Relaxed surfaces of NiV11O18 (P1)

Miller indices refer to the conventional cell with roughly a = 5.5 Å, b = 7.4 Å, c = 8.6 Å, alpha = 112.7°, beta = 104.9°, gamma = 97.8°. A slab's termination, or an adsorbate's site, needn't be the most stable one. Unless it was free, the lattice is the bulk crystal's, which may come from another functional.

A (10-2) slab (2 Ni, 36 O and 22 V atoms, net moment 6.5 μB), relaxed in r2SCAN with the first 30 atoms held:
60
Lattice="7.374 0 0 2.6059 10.9897 0 0 0 20.5397" pbc="T T F"
O 4.831 0.017 6.135
O 3.384 2.49 6.147
O 8.17 3.668 6.077
O 6.677 6.098 6.094
O 3.978 7.275 6.112
O 2.63 9.796 6.115
V 6.453 4.373 6.508
Ni 5.836 7.863 6.529
V 6.529 0.491 6.581
V 3.005 0.702 6.574
V 2.553 4.199 6.572
V 2.371 8.032 6.582
O 1.13 0.994 7.078
O 6.095 2.343 7.13
O 4.513 4.62 7.139
O 5.378 9.715 7.147
O 2.009 6.019 7.176
O 7.837 8.297 7.211
V 4.316 2.737 7.947
V 7.976 2.74 7.91
V 3.962 6.363 7.91
V 7.569 6.392 7.904
V 3.637 10.065 7.908
V 7.278 10.072 7.936
O 2.403 3.393 8.336
O 7.158 4.553 8.308
O 5.7 6.996 8.335
O 3.093 8.169 8.348
O 9.097 10.695 8.316
O 3.825 0.914 8.359
O 7.516 2.114 9.697
O 4.839 3.24 9.722
O 3.438 5.744 9.682
O 8.13 6.964 9.692
O 6.742 9.463 9.669
O 4.133 10.627 9.674
Ni 6.636 3.969 10.139
V 3.346 0.293 10.194
V 7.018 0.269 10.186
V 2.932 3.89 10.194
V 2.596 7.561 10.175
V 6.221 7.597 10.246
O 5.213 0.651 10.937
O 4.47 7.959 10.948
O 9.453 9.317 10.911
O 2.762 1.992 11
O 1.195 4.292 10.988
O 6.132 5.69 11.054
V 8.082 6.152 11.431
V 7.572 9.665 11.416
V 0.868 2.333 11.5
V 4.775 2.509 11.511
V 4.25 5.926 11.492
V 4.039 9.874 11.471
O 2.416 6.624 11.925
O 7.228 7.855 11.902
O 5.754 10.262 11.938
O 0.552 0.467 11.964
O 6.453 2.86 12.018
O 3.888 4.155 11.965

A (10-2) slab with OH added as an adsorbate (1 H, 2 Ni, 37 O and 22 V atoms, net moment 5.4 μB), relaxed in r2SCAN with the first 30 atoms held:
62
Lattice="7.374 0 0 2.6059 10.9897 0 0 0 20.5397" pbc="T T F"
O 6.451 2.877 6.046
O 0.579 0.482 6.102
O 3.9 4.178 6.101
O 2.441 6.657 6.113
O 7.269 7.893 6.122
O 5.794 10.311 6.094
V 0.87 2.339 6.54
V 4.26 5.949 6.54
V 4.079 9.864 6.55
V 4.764 2.495 6.553
V 8.088 6.16 6.569
V 7.594 9.659 6.572
O 1.203 4.309 7.049
O 6.141 5.707 7.003
O 5.252 0.646 7.123
O 2.764 2.009 7.069
O 4.511 7.983 7.107
O 9.461 9.346 7.146
V 3.369 0.322 7.881
V 7.078 0.28 7.909
V 2.927 3.95 7.873
Ni 6.617 3.949 7.915
V 2.592 7.596 7.892
V 6.273 7.605 7.872
O 4.789 3.245 8.325
O 3.447 5.792 8.338
O 8.146 6.926 8.303
O 6.803 9.491 8.32
O 4.174 10.603 8.338
O 7.533 2.122 8.359
O 3.147 8.191 9.634
O 3.827 0.887 9.659
O 2.45 3.473 9.725
O 7.18 4.575 9.695
O 5.783 7.015 9.653
O 9.103 10.669 9.679
V 3.982 6.359 10.145
V 4.324 2.761 10.173
V 8.011 2.784 10.151
V 7.654 6.366 10.201
V 7.283 10.048 10.174
V 3.656 10.071 10.172
O 2.063 6.015 10.846
O 6.116 2.368 10.901
O 4.553 4.639 10.921
O 7.877 8.298 10.853
O 5.393 9.706 10.918
O 1.134 1.008 10.952
V 6.543 0.509 11.413
V 2.996 0.692 11.435
V 2.388 8.07 11.427
V 6.469 4.402 11.51
Ni 5.865 7.853 11.493
V 2.612 4.237 11.73
O 4.849 0.037 11.893
O 3.367 2.49 11.899
O 8.192 3.657 11.945
O 4.016 7.296 11.93
O 2.652 9.825 11.919
O 6.722 6.128 11.953
H 3.523 5.929 13.025
O 3.025 5.094 13.201

A (10-2) slab with OH added as an adsorbate (1 H, 2 Ni, 37 O and 22 V atoms, net moment 5.7 μB), relaxed in r2SCAN with the first 30 atoms held:
62
Lattice="7.374 0 0 2.6059 10.9897 0 0 0 20.5397" pbc="T T F"
O 4.831 0.017 6.135
O 3.384 2.49 6.147
O 8.17 3.668 6.077
O 6.677 6.098 6.094
O 3.978 7.275 6.112
O 2.63 9.796 6.115
V 6.453 4.373 6.508
Ni 5.836 7.863 6.529
V 6.529 0.491 6.581
V 3.005 0.702 6.574
V 2.553 4.199 6.572
V 2.371 8.032 6.582
O 1.13 0.994 7.078
O 6.095 2.343 7.13
O 4.513 4.62 7.139
O 5.378 9.715 7.147
O 2.009 6.019 7.176
O 7.837 8.297 7.211
V 4.316 2.737 7.947
V 7.976 2.74 7.91
V 3.962 6.363 7.91
V 7.569 6.392 7.904
V 3.637 10.065 7.908
V 7.278 10.072 7.936
O 2.403 3.393 8.336
O 7.158 4.553 8.308
O 5.7 6.996 8.335
O 3.093 8.169 8.348
O 9.097 10.695 8.316
O 3.825 0.914 8.359
O 7.539 2.119 9.702
O 4.833 3.253 9.723
O 3.431 5.768 9.675
O 8.125 6.974 9.693
O 6.725 9.48 9.671
O 4.127 10.637 9.664
V 3.322 0.321 10.199
V 7.013 0.328 10.152
V 2.913 3.912 10.173
Ni 6.649 3.939 10.15
V 2.587 7.584 10.179
V 6.217 7.604 10.24
O 5.201 0.652 10.912
O 1.182 4.289 10.938
O 4.469 7.974 10.945
O 9.444 9.354 10.899
O 2.778 2.005 10.981
O 6.133 5.691 11.045
V 8.077 6.153 11.435
V 7.565 9.669 11.414
V 4.78 2.51 11.493
V 4.256 5.943 11.479
V 4.039 9.892 11.473
V 0.92 2.408 11.771
O 0.544 0.52 11.908
O 3.87 4.17 11.943
O 2.409 6.63 11.915
O 7.23 7.87 11.897
O 5.762 10.29 11.932
O 6.428 2.848 12.012
H 2.43 3.317 13.309
O 1.548 2.915 13.366

A (10-2) slab (2 Ni, 36 O and 22 V atoms, net moment 6.3 μB), relaxed in r2SCAN with the first 30 atoms held:
60
Lattice="7.374 0 0 2.6059 10.9897 0 0 0 20.5397" pbc="T T F"
O 6.451 2.877 6.046
O 0.579 0.482 6.102
O 3.9 4.178 6.101
O 2.441 6.657 6.113
O 7.269 7.893 6.122
O 5.794 10.311 6.094
V 0.87 2.339 6.54
V 4.26 5.949 6.54
V 4.079 9.864 6.55
V 4.764 2.495 6.553
V 8.088 6.16 6.569
V 7.594 9.659 6.572
O 1.203 4.309 7.049
O 6.141 5.707 7.003
O 5.252 0.646 7.123
O 2.764 2.009 7.069
O 4.511 7.983 7.107
O 9.461 9.346 7.146
V 3.369 0.322 7.881
V 7.078 0.28 7.909
V 2.927 3.95 7.873
Ni 6.617 3.949 7.915
V 2.592 7.596 7.892
V 6.273 7.605 7.872
O 4.789 3.245 8.325
O 3.447 5.792 8.338
O 8.146 6.926 8.303
O 6.803 9.491 8.32
O 4.174 10.603 8.338
O 7.533 2.122 8.359
O 3.142 8.183 9.639
O 3.851 0.884 9.658
O 2.446 3.412 9.681
O 7.17 4.588 9.702
O 5.767 7.02 9.657
O 9.106 10.668 9.684
V 4.35 2.733 10.184
V 7.988 2.781 10.175
V 3.967 6.354 10.172
V 7.614 6.391 10.194
V 7.288 10.04 10.178
V 3.653 10.07 10.17
O 6.109 2.368 10.921
O 2.039 6.035 10.903
O 7.877 8.29 10.851
O 5.392 9.71 10.92
O 1.139 1.009 10.965
O 4.53 4.638 10.955
V 6.554 0.498 11.423
V 3.013 0.697 11.437
V 2.407 8.066 11.436
V 2.567 4.209 11.467
V 6.475 4.412 11.523
Ni 5.84 7.86 11.504
O 4.85 0.028 11.899
O 3.371 2.483 11.893
O 4.006 7.303 11.932
O 2.652 9.817 11.928
O 8.168 3.695 11.983
O 6.691 6.13 11.969

A (10-2) slab (2 Ni, 36 O and 22 V atoms, net moment 6 μB), relaxed in HSE06+D4 with the first 30 atoms held:
60
Lattice="7.374 0 0 2.6059 10.9897 0 0 0 20.5397" pbc="T T F"
O 6.451 2.877 6.046
O 0.579 0.482 6.102
O 3.9 4.178 6.101
O 2.441 6.657 6.113
O 7.269 7.893 6.122
O 5.794 10.311 6.094
V 0.87 2.339 6.54
V 4.26 5.949 6.54
V 4.079 9.864 6.55
V 4.764 2.495 6.553
V 8.088 6.16 6.569
V 7.594 9.659 6.572
O 1.203 4.309 7.049
O 6.141 5.707 7.003
O 5.252 0.646 7.123
O 2.764 2.009 7.069
O 4.511 7.983 7.107
O 9.461 9.346 7.146
V 3.369 0.322 7.881
V 7.078 0.28 7.909
V 2.927 3.95 7.873
Ni 6.617 3.949 7.915
V 2.592 7.596 7.892
V 6.273 7.605 7.872
O 4.789 3.245 8.325
O 3.447 5.792 8.338
O 8.146 6.926 8.303
O 6.803 9.491 8.32
O 4.174 10.603 8.338
O 7.533 2.122 8.359
O 5.854 6.981 9.643
O 3.168 8.111 9.609
O 3.899 0.775 9.691
O 2.515 3.345 9.694
O 7.222 4.488 9.726
O 9.175 10.637 9.706
V 0.688 2.715 10.133
V 4.436 2.674 10.14
V 7.331 9.938 10.136
V 4.068 6.282 10.163
V 7.67 6.319 10.199
V 3.757 9.975 10.156
O 6.195 2.264 10.892
O 2.114 5.968 10.897
O 7.908 8.271 10.867
O 1.188 0.927 10.977
O 4.568 4.565 10.97
O 5.461 9.695 10.961
V 6.618 0.424 11.383
V 2.414 7.969 11.445
V 3.062 0.687 11.47
V 2.574 4.161 11.516
Ni 5.918 7.822 11.515
V 6.457 4.362 11.551
O 5.007 0.027 11.885
O 3.464 2.43 11.889
O 8.223 3.599 11.942
O 4.089 7.246 11.864
O 2.735 9.796 11.863
O 6.8 6.094 11.957

A (10-2) slab with OH added as an adsorbate (1 H, 2 Ni, 37 O and 22 V atoms, net moment 5 μB), relaxed in HSE06+D4 with the first 30 atoms held:
62
Lattice="7.374 0 0 2.6059 10.9897 0 0 0 20.5397" pbc="T T F"
O 6.451 2.877 6.046
O 0.579 0.482 6.102
O 3.9 4.178 6.101
O 2.441 6.657 6.113
O 7.269 7.893 6.122
O 5.794 10.311 6.094
V 0.87 2.339 6.54
V 4.26 5.949 6.54
V 4.079 9.864 6.55
V 4.764 2.495 6.553
V 8.088 6.16 6.569
V 7.594 9.659 6.572
O 1.203 4.309 7.049
O 6.141 5.707 7.003
O 5.252 0.646 7.123
O 2.764 2.009 7.069
O 4.511 7.983 7.107
O 9.461 9.346 7.146
V 3.369 0.322 7.881
V 7.078 0.28 7.909
V 2.927 3.95 7.873
Ni 6.617 3.949 7.915
V 2.592 7.596 7.892
V 6.273 7.605 7.872
O 4.789 3.245 8.325
O 3.447 5.792 8.338
O 8.146 6.926 8.303
O 6.803 9.491 8.32
O 4.174 10.603 8.338
O 7.533 2.122 8.359
O 5.845 6.99 9.648
O 3.172 8.112 9.621
O 3.89 0.78 9.694
O 2.531 3.396 9.728
O 7.223 4.496 9.713
O 9.175 10.643 9.704
V 0.729 2.726 10.114
V 4.412 2.699 10.148
V 4.062 6.297 10.136
V 7.331 9.941 10.138
V 7.685 6.304 10.195
V 3.76 9.974 10.162
O 6.217 2.282 10.895
O 4.591 4.563 10.922
O 2.124 5.953 10.854
O 7.905 8.266 10.866
O 1.197 0.919 10.977
O 5.463 9.686 10.975
V 6.624 0.443 11.375
V 2.399 7.968 11.448
V 3.056 0.681 11.472
V 6.482 4.354 11.541
Ni 5.918 7.804 11.526
V 2.672 4.225 11.741
O 5.014 0.038 11.879
O 3.44 2.44 11.894
O 0.929 3.609 11.891
O 4.077 7.215 11.914
O 2.73 9.787 11.853
O 6.8 6.084 11.954
H 3.641 5.919 12.92
O 3.156 5.076 13.157

A (10-2) slab (3 Ni, 54 O and 33 V atoms, net moment 56.9 μB), relaxed in RPBE with the first 48 atoms held:
90
Lattice="7.485 0 0 2.4858 11.1606 0 0 0 24.4301" pbc="T T F"
O 6.639 2.81 5.811
O 0.654 0.568 6.235
O 4.036 4.267 6.172
O 2.424 6.735 6.197
O 7.336 8.055 6.21
O 5.755 10.494 6.192
V 5.071 2.684 6.593
V 0.837 2.444 6.731
V 4.231 6.086 6.684
V 8.14 6.244 6.709
V 7.574 9.822 6.689
V 4.002 10.045 6.682
O 1.238 4.365 7.07
O 6.169 5.869 7.061
O 5.335 0.711 7.197
O 2.802 2.088 7.209
O 4.487 8.122 7.162
O 9.514 9.519 7.187
V 3.422 0.389 7.935
V 2.966 3.95 7.94
V 6.28 7.736 7.95
V 7.14 0.307 7.967
V 2.581 7.745 7.962
Ni 6.588 4.218 8.086
O 4.885 3.311 8.444
O 7.671 2.103 8.48
O 3.474 5.864 8.462
O 8.251 7.047 8.476
O 6.796 9.62 8.466
O 4.115 10.785 8.476
O 5.766 7.111 9.738
O 3.913 0.932 9.811
O 2.43 3.474 9.829
O 3.096 8.356 9.815
O 9.101 10.909 9.818
O 7.258 4.642 9.899
V 4.381 2.79 10.252
V 8.089 2.803 10.271
V 3.983 6.522 10.293
V 7.638 6.531 10.322
V 3.567 10.216 10.288
V 7.282 10.21 10.293
O 7.945 8.479 10.923
O 5.366 9.918 10.925
O 1.209 1.036 10.989
O 6.179 2.415 10.991
O 4.559 4.757 10.989
O 2.013 6.129 10.991
V 3.006 0.636 11.695
V 6.77 0.632 11.672
V 2.626 4.387 11.671
V 6.371 4.398 11.686
V 2.172 8.079 11.687
Ni 5.849 8.168 11.752
O 3.485 2.516 12.162
O 0.828 3.692 12.182
O 6.871 6.171 12.205
O 4.061 7.386 12.175
O 2.658 9.952 12.174
O 7.455 11.137 12.165
O 4.974 11.147 13.395
O 7.318 1.272 13.501
O 5.798 3.794 13.499
O 3.122 4.989 13.494
O 9.107 7.532 13.504
O 6.464 8.71 13.569
V 3.999 3.039 14.046
V 7.818 3.139 14.021
V 7.283 6.844 14.009
V 3.606 6.864 14.003
V 3.226 10.564 14.042
V 6.852 10.636 14.034
O 4.659 1.354 14.713
O 2.075 2.818 14.803
O 7.884 5.085 14.825
O 5.395 6.498 14.805
O 3.751 8.799 14.797
O 8.704 10.209 14.784
V 6.563 1.048 15.286
V 5.914 4.598 15.26
V 2.351 4.807 15.268
V 9.202 8.335 15.281
V 5.705 8.594 15.309
Ni 2.551 0.93 15.435
O 6.771 2.843 15.749
O 0.724 0.345 15.799
O 4.169 4.131 15.766
O 2.601 6.596 15.769
O 7.477 7.84 15.823
O 5.965 10.278 15.838

A (10-2) slab with CO added as an adsorbate (1 C, 3 Ni, 55 O and 33 V atoms, net moment 57 μB), relaxed in RPBE with the first 48 atoms held:
92
Lattice="7.485 0 0 2.4858 11.1606 0 0 0 24.4301" pbc="T T F"
O 6.639 2.81 5.811
O 0.654 0.568 6.235
O 4.036 4.267 6.172
O 2.424 6.735 6.197
O 7.336 8.055 6.21
O 5.755 10.494 6.192
V 5.071 2.684 6.593
V 0.837 2.444 6.731
V 4.231 6.086 6.684
V 8.14 6.244 6.709
V 7.574 9.822 6.689
V 4.002 10.045 6.682
O 1.238 4.365 7.07
O 6.169 5.869 7.061
O 5.335 0.711 7.197
O 2.802 2.088 7.209
O 4.487 8.122 7.162
O 9.514 9.519 7.187
V 3.422 0.389 7.935
V 2.966 3.95 7.94
V 6.28 7.736 7.95
V 7.14 0.307 7.967
V 2.581 7.745 7.962
Ni 6.588 4.218 8.086
O 4.885 3.311 8.444
O 7.671 2.103 8.48
O 3.474 5.864 8.462
O 8.251 7.047 8.476
O 6.796 9.62 8.466
O 4.115 10.785 8.476
O 5.766 7.111 9.738
O 3.913 0.932 9.811
O 2.43 3.474 9.829
O 3.096 8.356 9.815
O 9.101 10.909 9.818
O 7.258 4.642 9.899
V 4.381 2.79 10.252
V 8.089 2.803 10.271
V 3.983 6.522 10.293
V 7.638 6.531 10.322
V 3.567 10.216 10.288
V 7.282 10.21 10.293
O 7.945 8.479 10.923
O 5.366 9.918 10.925
O 1.209 1.036 10.989
O 6.179 2.415 10.991
O 4.559 4.757 10.989
O 2.013 6.129 10.991
V 3.017 0.627 11.703
V 6.765 0.624 11.68
V 2.635 4.394 11.671
V 6.363 4.381 11.694
V 2.186 8.086 11.679
Ni 5.869 8.172 11.749
O 3.489 2.527 12.172
O 0.82 3.684 12.167
O 6.881 6.157 12.202
O 4.077 7.402 12.156
O 2.669 9.963 12.168
O 7.447 11.125 12.177
O 3.086 5.09 13.429
O 5.002 11.114 13.418
O 7.377 1.244 13.516
O 5.78 3.756 13.504
O 9.131 7.555 13.5
O 6.48 8.681 13.579
V 7.899 3.103 14.012
V 7.33 6.832 13.987
V 3.633 6.869 13.988
V 3.313 10.545 14.035
V 4.04 2.843 14.091
V 6.814 10.607 14.095
O 4.751 1.291 14.68
O 2.146 2.897 14.667
O 7.935 5.074 14.787
O 5.424 6.462 14.792
O 3.775 8.783 14.769
O 8.691 10.203 14.817
V 5.992 4.572 15.244
V 2.394 4.815 15.184
V 6.66 0.992 15.312
V 9.225 8.341 15.285
V 5.737 8.475 15.314
O 4.202 4.08 15.625
O 6.828 2.815 15.719
O 0.778 0.237 15.794
O 2.656 6.591 15.752
O 7.513 7.781 15.823
O 5.966 10.181 15.879
Ni 4.704 11.002 17.025
C 1.892 0.24 18.687
O 1.692 0.493 19.804

A (10-2) slab with CO added as an adsorbate (1 C, 3 Ni, 55 O and 33 V atoms, net moment 56.9 μB), relaxed in RPBE with the first 48 atoms held:
92
Lattice="7.485 0 0 2.4858 11.1606 0 0 0 24.4301" pbc="T T F"
O 0.73 0.359 6.132
O 7.477 7.851 6.098
O 5.964 10.295 6.08
O 6.773 2.855 6.175
O 4.171 4.142 6.16
O 2.604 6.609 6.153
Ni 2.557 0.949 6.494
V 6.568 1.058 6.635
V 9.205 8.349 6.637
V 5.707 8.611 6.605
V 5.917 4.612 6.664
V 2.355 4.82 6.651
O 2.078 2.832 7.132
O 7.888 5.096 7.105
O 5.396 6.509 7.126
O 3.755 8.811 7.137
O 8.706 10.222 7.141
O 4.663 1.367 7.218
V 3.999 3.051 7.885
V 7.814 3.15 7.907
V 3.606 6.882 7.928
V 7.279 6.857 7.914
V 3.222 10.573 7.893
V 6.848 10.65 7.887
O 6.465 8.724 8.346
O 7.312 1.281 8.426
O 5.801 3.813 8.428
O 3.118 5.005 8.429
O 9.106 7.546 8.416
O 2.49 0.003 8.534
O 6.89 6.188 9.738
O 3.504 2.528 9.78
O 0.821 3.683 9.763
O 4.061 7.378 9.781
O 2.667 9.952 9.771
O 7.448 11.127 9.767
Ni 5.85 8.186 10.149
V 6.758 0.64 10.242
V 3.011 0.654 10.234
V 2.619 4.403 10.232
V 6.38 4.424 10.233
V 2.17 8.084 10.222
O 1.209 1.036 10.941
O 6.179 2.415 10.939
O 4.559 4.757 10.941
O 2.013 6.129 10.94
O 7.945 8.479 11.007
O 5.366 9.918 11.005
V 8.085 2.806 11.646
V 3.993 6.534 11.643
V 7.643 6.551 11.583
V 3.572 10.235 11.627
V 4.381 2.799 11.661
V 7.274 10.208 11.656
O 7.28 4.659 12.015
O 3.915 0.94 12.129
O 2.427 3.47 12.121
O 3.111 8.367 12.12
O 9.085 10.903 12.118
O 5.788 7.112 12.245
O 7.674 2.097 13.434
O 8.254 7.055 13.435
O 4.119 10.793 13.441
O 4.887 3.326 13.476
O 3.469 5.869 13.469
O 6.805 9.661 13.493
Ni 6.564 4.279 13.822
V 7.132 0.309 13.957
V 3.447 0.364 13.986
V 2.968 3.946 13.99
V 2.562 7.751 13.958
V 6.26 7.817 14.006
O 5.335 0.757 14.708
O 2.791 2.087 14.701
O 9.539 9.532 14.738
O 1.242 4.376 14.843
O 4.478 8.131 14.762
O 6.156 5.889 14.888
V 0.854 2.458 15.163
V 8.114 6.243 15.183
V 4.022 10.08 15.242
V 5.117 2.712 15.326
V 4.213 6.086 15.252
V 7.678 9.909 15.477
O 7.309 8.059 15.638
O 0.648 0.574 15.685
O 2.401 6.742 15.716
O 5.744 10.528 15.748
O 4.041 4.258 15.755
O 6.664 2.818 16.128
C 8.23 10.264 17.417
O 8.494 10.465 18.52

A (10-2) slab with CO added as an adsorbate (1 C, 3 Ni, 55 O and 33 V atoms, net moment 57 μB), relaxed in RPBE with the first 48 atoms held:
92
Lattice="7.485 0 0 2.4858 11.1606 0 0 0 24.4301" pbc="T T F"
O 6.639 2.81 5.811
O 0.654 0.568 6.235
O 4.036 4.267 6.172
O 2.424 6.735 6.197
O 7.336 8.055 6.21
O 5.755 10.494 6.192
V 5.071 2.684 6.593
V 0.837 2.444 6.731
V 4.231 6.086 6.684
V 8.14 6.244 6.709
V 7.574 9.822 6.689
V 4.002 10.045 6.682
O 1.238 4.365 7.07
O 6.169 5.869 7.061
O 5.335 0.711 7.197
O 2.802 2.088 7.209
O 4.487 8.122 7.162
O 9.514 9.519 7.187
V 3.422 0.389 7.935
V 2.966 3.95 7.94
V 6.28 7.736 7.95
V 7.14 0.307 7.967
V 2.581 7.745 7.962
Ni 6.588 4.218 8.086
O 4.885 3.311 8.444
O 7.671 2.103 8.48
O 3.474 5.864 8.462
O 8.251 7.047 8.476
O 6.796 9.62 8.466
O 4.115 10.785 8.476
O 5.766 7.111 9.738
O 3.913 0.932 9.811
O 2.43 3.474 9.829
O 3.096 8.356 9.815
O 9.101 10.909 9.818
O 7.258 4.642 9.899
V 4.381 2.79 10.252
V 8.089 2.803 10.271
V 3.983 6.522 10.293
V 7.638 6.531 10.322
V 3.567 10.216 10.288
V 7.282 10.21 10.293
O 7.945 8.479 10.923
O 5.366 9.918 10.925
O 1.209 1.036 10.989
O 6.179 2.415 10.991
O 4.559 4.757 10.989
O 2.013 6.129 10.991
V 3.007 0.637 11.697
V 6.773 0.637 11.672
V 2.631 4.393 11.672
V 6.377 4.41 11.684
V 2.166 8.084 11.733
Ni 5.857 8.167 11.745
O 3.487 2.516 12.162
O 0.83 3.693 12.177
O 6.886 6.176 12.198
O 4.064 7.385 12.168
O 2.661 9.956 12.177
O 7.461 11.137 12.164
O 4.986 11.153 13.4
O 7.32 1.282 13.495
O 5.8 3.806 13.494
O 3.12 5.005 13.484
O 9.127 7.552 13.536
O 6.478 8.716 13.555
V 4.005 3.044 14.043
V 7.822 3.147 14.018
V 3.575 6.895 13.995
V 7.317 6.858 14.002
V 6.863 10.63 14.033
V 3.23 10.561 14.05
O 4.655 1.359 14.722
O 2.081 2.844 14.796
O 7.898 5.098 14.804
O 5.39 6.51 14.791
O 3.782 8.811 14.762
O 8.724 10.236 14.802
V 5.916 4.628 15.247
V 6.578 1.064 15.284
V 2.367 4.832 15.261
V 5.711 8.579 15.284
Ni 2.595 0.953 15.42
V 9.258 8.435 15.547
O 6.778 2.865 15.738
O 0.759 0.374 15.778
O 4.176 4.136 15.755
O 2.64 6.593 15.782
O 7.485 7.793 15.768
O 5.99 10.251 15.836
C 2.114 8.993 17.476
O 2.333 9.239 18.581

A (10-2) slab (3 Ni, 54 O and 33 V atoms, net moment 57 μB), relaxed in RPBE with the first 48 atoms held:
90
Lattice="7.485 0 0 2.4858 11.1606 0 0 0 24.4301" pbc="T T F"
O 6.639 2.81 5.811
O 0.654 0.568 6.235
O 4.036 4.267 6.172
O 2.424 6.735 6.197
O 7.336 8.055 6.21
O 5.755 10.494 6.192
V 5.071 2.684 6.593
V 0.837 2.444 6.731
V 4.231 6.086 6.684
V 8.14 6.244 6.709
V 7.574 9.822 6.689
V 4.002 10.045 6.682
O 1.238 4.365 7.07
O 6.169 5.869 7.061
O 5.335 0.711 7.197
O 2.802 2.088 7.209
O 4.487 8.122 7.162
O 9.514 9.519 7.187
V 3.422 0.389 7.935
V 2.966 3.95 7.94
V 6.28 7.736 7.95
V 7.14 0.307 7.967
V 2.581 7.745 7.962
Ni 6.588 4.218 8.086
O 4.885 3.311 8.444
O 7.671 2.103 8.48
O 3.474 5.864 8.462
O 8.251 7.047 8.476
O 6.796 9.62 8.466
O 4.115 10.785 8.476
O 5.766 7.111 9.738
O 3.913 0.932 9.811
O 2.43 3.474 9.829
O 3.096 8.356 9.815
O 9.101 10.909 9.818
O 7.258 4.642 9.899
V 4.381 2.79 10.252
V 8.089 2.803 10.271
V 3.983 6.522 10.293
V 7.638 6.531 10.322
V 3.567 10.216 10.288
V 7.282 10.21 10.293
O 7.945 8.479 10.923
O 5.366 9.918 10.925
O 1.209 1.036 10.989
O 6.179 2.415 10.991
O 4.559 4.757 10.989
O 2.013 6.129 10.991
V 3.005 0.626 11.72
V 6.773 0.624 11.69
V 2.626 4.389 11.664
V 6.362 4.392 11.69
V 2.184 8.087 11.682
Ni 5.858 8.181 11.769
O 3.483 2.52 12.161
O 8.299 3.692 12.17
O 6.867 6.17 12.198
O 4.074 7.386 12.15
O 2.695 9.959 12.165
O 7.454 11.124 12.17
O 3.098 5.05 13.436
O 5.001 11.133 13.42
O 5.771 3.787 13.49
O 9.113 7.53 13.483
O 7.39 1.251 13.554
O 6.447 8.712 13.602
V 7.903 3.129 14.025
V 3.62 6.857 13.979
V 7.289 6.861 13.992
V 4.021 2.905 14.073
V 3.266 10.552 14.054
V 6.842 10.628 14.066
O 4.743 1.323 14.665
O 2.128 2.893 14.684
O 3.754 8.738 14.707
O 8.744 10.181 14.703
O 7.915 5.094 14.791
O 5.409 6.498 14.794
V 5.962 4.606 15.227
V 2.366 4.824 15.191
V 6.587 1.021 15.313
V 9.209 8.325 15.261
V 5.706 8.563 15.369
O 4.192 4.114 15.647
O 6.8 2.855 15.693
O 2.647 6.597 15.755
O 7.516 7.775 15.806
O 6.318 10.186 16.005
O 0.546 0.304 16.07
Ni 4.651 10.768 16.272
